Relaxed structures from a DFT study of the gas-phase oxidative addition IrCp(CO) + HI → IrHCpI(CO)

They can include metastable forms and fragments. Learned potentials proposed many of the starting structures.

A free molecule (6 C, 6 H, 1 I, 1 Ir and 1 O atoms, singlet), relaxed in ωB97X-D3(BJ):
15
pbc="F F F"
Ir -0.831 0.059 0.257
C 1.035 1.249 0.218
H 1.118 2.237 0.666
C 0.645 0.952 -1.127
H 0.354 1.675 -1.887
C 0.668 -0.47 -1.286
H 0.431 -1.01 -2.202
C 1.156 -1.054 -0.058
H 1.308 -2.115 0.133
C 1.358 -0.002 0.861
H 1.66 -0.113 1.902
C -2.233 -1.147 0.022
O -3.093 -1.883 -0.132
H -1.933 1.134 -0.078
I -1.642 0.488 2.711

The products' complex (6 C, 6 H, 1 I, 1 Ir and 1 O atoms, triplet), relaxed in ωB97X-D3(BJ):
15
pbc="F F F"
Ir -0.793 -0.342 0.436
C 0.792 -0.591 -1.253
H 0.579 -1.06 -2.213
C 0.653 0.799 -0.945
H 0.297 1.577 -1.618
C 1.056 0.998 0.41
H 1.053 1.948 0.941
C 1.395 -0.279 0.959
H 1.761 -0.466 1.967
C 1.273 -1.25 -0.091
H 1.456 -2.32 0.006
C -2.503 -0.579 -0.297
O -3.53 -0.751 -0.763
I -2.045 2.453 0.59
H -1.444 -0.137 1.872
